Relaxed surfaces of Ba3Ir2O9 (P63/mmc)

Miller indices refer to the conventional cell with roughly a = 5.8 Å, c = 14.2 Å. A slab's termination, or an adsorbate's site, needn't be the most stable one. Unless it was free, the lattice is the bulk crystal's, which may come from another functional.

A (0001) slab (12 Ba, 8 Ir and 36 O atoms), relaxed in r2SCAN:
56
Lattice="5.796 0 0 0 10.022 0 0 0 27.7987" pbc="T T F"
O 1.396 0.795 8.082
O 4.4 0.795 8.082
O 2.898 3.388 8.08
O 1.502 5.806 8.082
O 4.294 5.806 8.082
O 0 8.399 8.08
Ba 0 3.327 8.177
Ba 2.898 8.338 8.177
Ir 2.898 4.999 8.97
Ir 0 10.01 8.969
O 0 1.495 10.386
Ba 2.898 1.658 10.374
O 1.595 4.249 10.389
O 4.201 4.249 10.389
O 2.898 6.506 10.386
Ba 0 6.669 10.374
O 1.303 9.26 10.389
O 4.493 9.26 10.389
Ir 2.898 5.004 11.783
Ir 0 10.016 11.782
O 1.403 0.806 12.682
O 4.393 0.806 12.682
O 2.898 3.386 12.687
O 1.495 5.817 12.682
O 4.301 5.817 12.682
O 0 8.397 12.687
Ba 0 3.337 12.866
Ba 2.898 8.348 12.866
Ba 2.898 1.674 14.932
Ba 0 6.685 14.932
O 0 1.625 15.112
O 1.495 4.205 15.117
O 4.301 4.205 15.117
O 2.898 6.636 15.112
O 1.403 9.216 15.117
O 4.393 9.216 15.117
Ir 0 0.007 16.016
Ir 2.898 5.017 16.016
O 1.303 0.762 17.409
O 4.493 0.762 17.409
Ba 0 3.353 17.424
O 2.898 3.516 17.412
O 1.595 5.773 17.409
O 4.201 5.773 17.409
Ba 2.898 8.364 17.424
O 0 8.527 17.412
Ir 0 0.012 18.829
Ir 2.898 5.023 18.829
Ba 2.898 1.684 19.622
Ba 0 6.695 19.622
O 0 1.623 19.718
O 1.502 4.216 19.716
O 4.294 4.216 19.716
O 2.898 6.634 19.718
O 1.396 9.227 19.716
O 4.4 9.227 19.716

A (10-11) slab (36 Ba, 24 Ir and 108 O atoms), relaxed in r2SCAN:
168
Lattice="11.5773 0 0 2.9017 14.9328 0 0 0 30.7692" pbc="T T F"
O 2.883 1.928 8.113
Ba 5.779 1.88 8.076
O 8.672 1.927 8.113
Ba 11.567 1.88 8.076
O 4.338 14.46 8.09
O 7.234 14.46 8.092
O 10.126 14.46 8.09
O 13.023 14.459 8.091
Ir 2.884 0.129 9.027
Ir 8.673 0.128 9.027
O 1.429 3.909 9.451
O 4.342 3.907 9.453
O 7.217 3.907 9.452
O 10.131 3.906 9.453
O 2.887 6.592 9.495
O 8.676 6.591 9.495
Ba 5.782 6.216 9.596
Ba 11.571 6.216 9.596
Ir 2.885 2.847 9.902
Ir 8.673 2.846 9.903
O 1.58 1.266 10.202
O 4.188 1.266 10.201
O 7.369 1.265 10.202
O 9.977 1.265 10.202
O 5.786 13.659 10.298
O 11.575 13.657 10.297
Ba 2.89 13.748 10.39
Ba 8.678 13.748 10.39
O 2.889 11.048 11.036
O 8.677 11.047 11.036
O 4.188 8.516 11.092
O 7.379 8.516 11.089
O 9.977 8.515 11.092
O 13.168 8.517 11.09
Ir 2.888 6.965 11.285
Ir 8.677 6.965 11.285
Ba 5.783 11.145 11.277
Ba 11.572 11.145 11.277
O 2.884 3.193 11.738
O 8.673 3.193 11.738
O 1.471 5.827 11.773
O 4.304 5.825 11.772
O 7.259 5.827 11.773
O 10.092 5.825 11.772
Ba 5.777 3.296 11.909
Ba 11.566 3.296 11.909
Ir 2.889 9.595 12.209
Ir 8.678 9.594 12.208
Ba 2.878 0.481 12.674
Ba 8.667 0.481 12.674
O 4.295 12.971 12.764
O 7.267 12.969 12.762
O 10.083 12.971 12.764
O 13.056 12.969 12.762
O 5.773 0.42 12.857
O 11.562 0.421 12.857
O 2.887 7.79 13.171
O 8.676 7.789 13.171
Ba 5.783 7.691 13.344
Ba 11.572 7.691 13.344
O 4.29 10.168 13.308
O 7.276 10.166 13.307
O 10.078 10.168 13.307
O 13.065 10.167 13.308
Ir 2.886 13.545 13.824
Ir 8.674 13.545 13.824
Ba 2.883 4.797 14.081
Ba 8.671 4.797 14.081
O 1.391 2.369 14.241
O 4.367 2.371 14.24
O 7.18 2.369 14.241
O 10.156 2.371 14.24
O 5.775 4.91 14.217
O 11.564 4.91 14.217
Ir 5.773 1.264 14.73
Ir 11.561 1.264 14.73
O 2.886 12.144 15.04
O 8.675 12.144 15.04
O 4.171 14.627 14.979
O 7.388 14.627 14.977
O 9.96 14.627 14.979
O 13.176 14.628 14.977
Ba 5.778 11.994 15.069
Ba 11.567 11.994 15.069
O 5.775 9.293 15.73
O 11.563 9.293 15.729
Ba 2.883 9.442 15.7
Ba 8.672 9.442 15.7
O 4.49 6.81 15.79
O 7.062 6.809 15.792
O 10.278 6.81 15.791
O 12.851 6.809 15.792
Ir 5.775 5.239 16.04
Ir 11.564 5.24 16.04
O 1.392 4.133 16.529
O 4.368 4.135 16.528
O 7.181 4.133 16.529
O 10.156 4.135 16.528
O 5.773 1.593 16.552
O 11.561 1.593 16.553
Ba 2.877 1.707 16.688
Ba 8.665 1.707 16.688
Ir 5.775 7.891 16.945
Ir 11.564 7.892 16.945
Ba 2.878 13.745 17.425
Ba 8.667 13.745 17.425
O 4.371 11.268 17.462
O 7.174 11.27 17.462
O 10.16 11.269 17.462
O 12.962 11.271 17.462
O 5.774 13.647 17.598
O 11.563 13.648 17.599
O 5.775 6.083 17.912
O 11.564 6.083 17.912
O 4.366 8.465 18.006
O 7.183 8.467 18.007
O 10.155 8.466 18.006
O 12.971 8.468 18.007
Ba 2.881 6.022 18.095
Ba 8.669 6.023 18.095
Ir 5.772 11.841 18.561
Ir 11.561 11.842 18.561
Ba 5.771 3.208 18.86
Ba 11.56 3.208 18.86
O 1.456 0.679 18.997
O 4.289 0.676 18.997
O 7.244 0.679 18.997
O 10.077 0.677 18.997
O 2.875 3.31 19.032
O 8.663 3.311 19.031
Ba 2.877 10.291 19.493
Ba 8.666 10.292 19.493
Ir 5.773 14.471 19.484
Ir 11.561 14.472 19.484
O 5.772 10.389 19.733
O 11.561 10.39 19.734
O 4.473 12.921 19.677
O 7.07 12.919 19.679
O 10.262 12.922 19.678
O 12.859 12.92 19.68
Ba 5.771 7.688 20.38
Ba 11.56 7.688 20.38
O 2.875 7.777 20.471
O 8.663 7.779 20.472
O 1.571 5.238 20.568
O 4.179 5.237 20.567
O 7.359 5.239 20.568
O 9.968 5.239 20.567
Ir 2.874 3.656 20.867
Ir 8.663 3.657 20.866
Ba 5.766 0.288 21.173
Ba 11.554 0.288 21.173
O 1.417 2.596 21.316
O 4.331 2.595 21.318
O 7.206 2.597 21.316
O 10.119 2.596 21.317
O 5.773 14.845 21.274
O 11.562 14.846 21.274
Ir 2.875 6.374 21.742
Ir 8.664 6.375 21.743
O 2.876 4.576 22.657
Ba 5.769 4.624 22.694
O 8.665 4.576 22.656
Ba 11.557 4.624 22.694
O 1.426 6.977 22.678
O 4.323 6.976 22.679
O 7.215 6.977 22.678
O 10.112 6.977 22.679

A (10-10) slab (24 Ba, 16 Ir and 72 O atoms), relaxed in r2SCAN:
112
Lattice="5.796 0 0 0 14.0647 0 0 0 34.1751" pbc="T T F"
O 2.898 8.253 7.97
O 2.898 12.843 7.969
Ba 0 3.516 8.106
O 2.898 3.516 8.056
Ba 0 8.05 8.182
Ba 0 13.049 8.181
O 1.438 1.227 8.741
O 4.358 1.227 8.741
O 1.438 5.806 8.738
O 4.358 5.806 8.738
O 1.576 10.548 8.852
O 4.22 10.548 8.852
Ir 2.898 2.095 9.49
Ir 2.898 4.939 9.489
Ir 2.898 9.168 9.555
Ir 2.898 11.929 9.554
O 1.605 3.518 10.249
O 4.191 3.518 10.249
O 1.48 8.255 10.385
O 4.316 8.255 10.385
O 1.48 12.841 10.384
O 4.316 12.841 10.384
O 2.898 1.223 11.136
O 2.898 5.812 11.134
O 2.898 10.549 11.077
Ba 0 1.044 11.291
Ba 0 5.983 11.289
Ba 0 10.547 11.277
Ba 2.898 3.514 12.873
Ba 2.898 8.088 12.882
Ba 2.898 13.003 12.882
O 0 8.238 12.976
O 0 12.85 12.978
O 0 3.511 13.08
O 1.407 1.211 13.759
O 4.389 1.211 13.759
O 1.407 5.812 13.758
O 4.389 5.812 13.758
O 1.286 10.543 13.859
O 4.51 10.543 13.859
Ir 0 2.109 14.575
Ir 0 4.914 14.575
Ir 0 9.137 14.599
Ir 0 11.948 14.6
O 1.285 3.511 15.312
O 4.511 3.511 15.312
O 1.406 8.238 15.407
O 4.39 8.238 15.407
O 1.406 12.848 15.409
O 4.39 12.848 15.409
O 0 10.541 16.083
Ba 2.898 1.026 16.236
O 0 1.209 16.194
O 0 5.814 16.194
Ba 2.898 6.002 16.237
Ba 2.898 10.547 16.255
Ba 0 3.518 17.92
Ba 0 8.063 17.938
Ba 0 13.038 17.939
O 2.898 8.25 17.981
O 2.898 12.856 17.981
O 2.898 3.524 18.092
O 1.492 1.217 18.766
O 4.304 1.217 18.766
O 1.492 5.826 18.768
O 4.304 5.826 18.768
O 1.613 10.554 18.863
O 4.183 10.554 18.863
Ir 2.898 2.116 19.575
Ir 2.898 4.927 19.576
Ir 2.898 9.151 19.6
Ir 2.898 11.956 19.6
O 1.612 3.522 20.316
O 4.184 3.522 20.316
O 1.491 8.253 20.417
O 4.305 8.253 20.417
O 1.491 12.853 20.416
O 4.305 12.853 20.416
O 2.898 10.554 21.095
O 2.898 1.215 21.197
O 2.898 5.827 21.199
Ba 0 1.061 21.293
Ba 0 5.977 21.293
Ba 0 10.551 21.302
Ba 2.898 3.518 22.898
Ba 2.898 8.082 22.886
Ba 2.898 13.021 22.884
O 0 8.253 23.041
O 0 12.842 23.039
O 0 3.516 23.098
O 1.418 1.223 23.791
O 4.378 1.223 23.791
O 1.418 5.809 23.79
O 4.378 5.809 23.79
O 1.293 10.547 23.926
O 4.503 10.547 23.926
Ir 0 2.136 24.621
Ir 0 4.897 24.62
Ir 0 9.125 24.686
Ir 0 11.969 24.685
O 1.322 3.517 25.323
O 4.474 3.517 25.323
O 1.46 8.259 25.437
O 4.336 8.259 25.437
O 1.46 12.838 25.435
O 4.336 12.838 25.435
Ba 2.898 1.016 25.994
Ba 2.898 6.015 25.993
O 0 10.548 26.119
Ba 2.898 10.548 26.069
O 0 1.222 26.207
O 0 5.811 26.205
